Relaxed structures: Fmmm Cs2P3(111) on R-3m RbSmS2(0001)

2 cells of Cs2P3(111) on 8 of RbSmS2(0001), with [1-10] along [1-100]; the film is strained by +4.9% and +0.2% in the plane and −1.3% along its normal. The learned potential PET-MAD placed the film on the substrate, for up to three pairs of terminations. DFT then relaxed up to 6 Å on each side of the interface, with the rest of the substrate held and the rest of the film rigid, and the same atoms of each slab alone.

The interface (32 Cs, 48 P, 24 Rb, 48 S and 24 Sm atoms), relaxed in r2SCAN+rVV10:
176
Lattice="-6.2074 -3.5839 0 8.2766 -14.3354 0 0 0 60.48" pbc="T T F"
Rb 4.107 -14.355 7.038
Rb 2.038 -10.771 7.038
Rb -0.031 -7.187 7.038
Rb -2.1 -3.603 7.038
S 2.078 -15.524 9.093
S 4.12 -11.955 9.056
S 0.008 -11.94 9.093
S -2.061 -8.356 9.093
S 2.051 -8.371 9.056
S -4.13 -4.772 9.093
S -0.018 -4.788 9.056
S -2.087 -1.204 9.056
Sm 4.112 -16.738 10.532
Sm 2.043 -13.154 10.532
Sm 6.221 -13.135 10.478
Sm -0.026 -9.57 10.532
Sm 4.152 -9.551 10.478
Sm -2.095 -5.986 10.532
Sm 2.083 -5.967 10.478
Sm 0.013 -2.383 10.478
S 4.152 -14.325 11.954
S 8.258 -14.344 11.95
S 6.189 -10.76 11.95
S 2.083 -10.741 11.954
S 0.014 -7.157 11.954
S 4.119 -7.176 11.95
S -2.055 -3.574 11.954
S 2.05 -3.592 11.95
Rb 2.069 -15.53 14.248
Rb 0 -11.946 14.248
Rb 4.138 -11.946 14.248
Rb -2.069 -8.362 14.248
Rb 2.069 -8.362 14.248
Rb -4.138 -4.779 14.248
Rb 0 -4.779 14.248
Rb -2.069 -1.195 14.248
S 2.069 -13.141 16.558
S 6.207 -13.141 16.558
S 0 -9.557 16.558
S 4.138 -9.557 16.558
S -2.069 -5.973 16.558
S 2.069 -5.973 16.558
S -4.138 -2.389 16.558
S 0 -2.389 16.558
Sm 4.138 -14.335 18.064
Sm 2.069 -10.752 18.064
Sm 6.207 -10.752 18.064
Sm 0 -7.168 18.064
Sm 4.138 -7.168 18.064
Sm -2.069 -3.584 18.064
Sm 2.069 -3.584 18.064
Sm 0 0 18.064
S 2.069 -15.53 19.57
S 0 -11.946 19.57
S 4.138 -11.946 19.57
S -2.069 -8.362 19.57
S 2.069 -8.362 19.57
S -4.138 -4.779 19.57
S 0 -4.779 19.57
S -2.069 -1.195 19.57
Rb 2.069 -13.141 21.88
Rb 6.207 -13.141 21.88
Rb 0 -9.557 21.88
Rb 4.138 -9.557 21.88
Rb -2.069 -5.973 21.88
Rb 2.069 -5.973 21.88
Rb -4.138 -2.389 21.88
Rb 0 -2.389 21.88
S 2.081 -17.886 24.147
S -2.064 -3.579 24.137
S -0.007 -14.319 24.195
S 4.125 -14.313 24.176
S 2.05 -10.76 24.222
S -4.115 -7.185 24.157
S -0.006 -7.211 24.197
S 4.121 -7.191 24.221
Sm -2.032 -1.189 25.64
Sm 2.08 -15.545 25.681
Sm -0.024 -11.96 25.719
Sm 4.15 -11.943 25.684
Sm -2.116 -8.366 25.711
Sm 2.05 -8.364 25.715
Sm -4.136 -4.773 25.676
Sm 0.01 -4.768 25.65
S -2.076 -5.941 27.144
S 0.03 -2.372 27.068
S 2.05 -13.146 27.24
S 6.227 -13.116 27.152
S -0.042 -9.58 27.234
S 2.028 -5.998 27.229
S -4.105 -2.392 27.165
S 4.153 -9.592 27.283
Rb 4.232 -14.364 29.173
Rb -1.81 -3.441 29.212
Rb -0.255 -7.198 29.275
Rb 2.006 -10.738 29.383
Cs 3.926 -7.245 29.846
Cs 0.223 -14.598 29.881
P 6.451 -15.044 31.595
Cs -4.471 -3.447 31.709
P 0.122 -9.256 31.901
P 0.536 -11.362 32.231
P 4.571 -14.367 32.403
P -0.891 -2.474 32.392
P -1.834 -8.515 32.511
Cs 0.441 -5.706 32.674
P -0.33 -12.319 33.956
P 3.763 -15.268 34.161
P -2.715 -9.514 34.221
P -1.62 -3.298 34.254
Cs 3.533 -11.597 34.523
P 4.029 -7.937 34.706
Cs -3.777 -6.225 34.825
Cs 7.09 -14.113 34.952
P -3.527 -2.643 35.005
Cs 0.484 -9.075 35.25
Cs 3.212 -15.046 37.62
Cs 2.177 -6.087 37.62
P 5.551 -12.24 37.718
P -1.691 -6.865 37.718
Cs -0.201 -12.13 37.873
Cs -1.235 -3.171 37.873
P 3.657 -11.567 38.492
P -3.585 -6.191 38.492
P 6.569 -13.896 38.626
P -0.672 -8.52 38.626
P 2.76 -12.6 40.149
P 1.726 -3.64 40.149
P 5.665 -14.936 40.276
P -1.576 -9.56 40.276
Cs 2.288 -8.994 40.904
Cs -4.954 -3.619 40.904
P 3.782 -14.251 41.065
Cs 6.121 -11.451 41.148
Cs -1.121 -6.075 41.148
P 2.748 -5.291 41.065
Cs 2.073 -12.396 43.764
Cs 1.039 -3.436 43.764
P 4.413 -9.59 43.862
P -2.829 -4.214 43.862
Cs 5.903 -14.856 44.017
Cs -1.339 -9.48 44.017
P 2.518 -8.916 44.637
P -4.724 -3.541 44.637
P 5.431 -11.245 44.77
P -1.811 -5.869 44.77
P 1.622 -9.949 46.294
P -5.62 -4.574 46.294
P 4.527 -12.285 46.421
P -2.715 -6.91 46.421
Cs 2.184 -15.303 47.049
Cs 1.15 -6.344 47.049
P 2.643 -11.6 47.209
P -4.598 -6.224 47.209
Cs 4.983 -8.8 47.293
Cs -2.259 -3.425 47.293
Cs 0.954 -9.698 49.868
Cs -0.08 -0.738 49.868
P 4.34 -15.89 50.001
P 3.305 -6.931 50.001
Cs 4.832 -12.218 50.146
Cs -2.41 -6.843 50.146
P 2.476 -15.201 50.838
P 1.441 -6.242 50.838
P 4.286 -8.626 50.886
P -2.956 -3.251 50.886
P 1.592 -16.253 52.501
P 3.376 -9.699 52.514
P 0.558 -7.293 52.501
P -3.866 -4.323 52.514
Cs 0.973 -12.683 53.018
Cs -0.062 -3.723 53.018
P 1.533 -8.995 53.354
P -5.709 -3.619 53.354
Cs 4.979 -15.204 53.465
Cs -2.263 -9.829 53.465

The strained slab of Fmmm Cs2P3(111) alone (32 Cs and 48 P atoms), relaxed in r2SCAN+rVV10:
80
Lattice="-6.2074 -3.5839 0 8.2766 -14.3354 0 0 0 35.84" pbc="T T F"
P 6.709 -14.867 7.014
P -0.539 -9.497 7.01
Cs 3.296 -8.625 6.982
Cs -3.944 -3.245 6.981
Cs 1.11 -14.736 7.373
Cs 0.072 -5.778 7.37
P 4.866 -14.156 7.873
P 0.457 -11.196 7.881
P -2.377 -8.779 7.876
P -0.577 -2.238 7.877
P 3.981 -15.197 9.544
P 2.94 -6.243 9.54
P -0.422 -12.246 9.558
P -1.452 -3.284 9.559
Cs 3.429 -11.631 10.234
Cs -3.811 -6.257 10.232
P 3.891 -7.999 10.372
P -3.351 -2.625 10.368
Cs 7.303 -14.188 10.494
Cs 0.057 -8.812 10.493
Cs 3.276 -15.059 13.084
Cs 2.241 -6.099 13.084
P 5.615 -12.253 13.183
P -1.627 -6.877 13.183
Cs -0.137 -12.143 13.338
Cs -1.171 -3.183 13.338
P 3.721 -11.579 13.957
P -3.521 -6.204 13.957
P 6.633 -13.908 14.09
P -0.609 -8.532 14.09
P 2.824 -12.612 15.614
P 1.79 -3.653 15.614
P 5.729 -14.948 15.741
P -1.513 -9.573 15.741
Cs 2.352 -9.007 16.369
Cs -4.89 -3.631 16.369
P 3.846 -14.263 16.53
P 2.811 -5.303 16.53
Cs 6.185 -11.463 16.613
Cs -1.057 -6.088 16.613
Cs 2.137 -12.408 19.229
Cs 1.103 -3.449 19.229
P 4.477 -9.602 19.328
P -2.765 -4.226 19.328
Cs 5.967 -14.868 19.482
Cs -1.275 -9.492 19.482
P 2.582 -8.929 20.102
P -4.66 -3.553 20.102
P 5.495 -11.257 20.235
P -1.747 -5.882 20.235
P 1.686 -9.962 21.759
P -5.556 -4.586 21.759
P 4.591 -12.298 21.885
P -2.651 -6.922 21.885
Cs 2.248 -15.316 22.514
Cs 1.214 -6.356 22.514
P 2.707 -11.612 22.674
P -4.535 -6.237 22.674
Cs 5.047 -8.813 22.758
Cs -2.195 -3.437 22.758
Cs 1.018 -9.71 25.333
Cs -0.016 -0.75 25.333
P 4.404 -15.902 25.466
P 3.369 -6.943 25.466
Cs 4.896 -12.231 25.611
Cs -2.346 -6.855 25.611
P 2.54 -15.214 26.303
P 1.505 -6.254 26.303
P 4.349 -8.639 26.351
P -2.893 -3.263 26.351
P 1.656 -16.265 27.966
P 3.44 -9.711 27.979
P 0.622 -7.305 27.966
P -3.802 -4.335 27.979
Cs 1.037 -12.695 28.483
Cs 0.002 -3.735 28.483
P 1.597 -9.007 28.819
P -5.645 -3.631 28.819
Cs 5.043 -15.217 28.93
Cs -2.199 -9.841 28.93
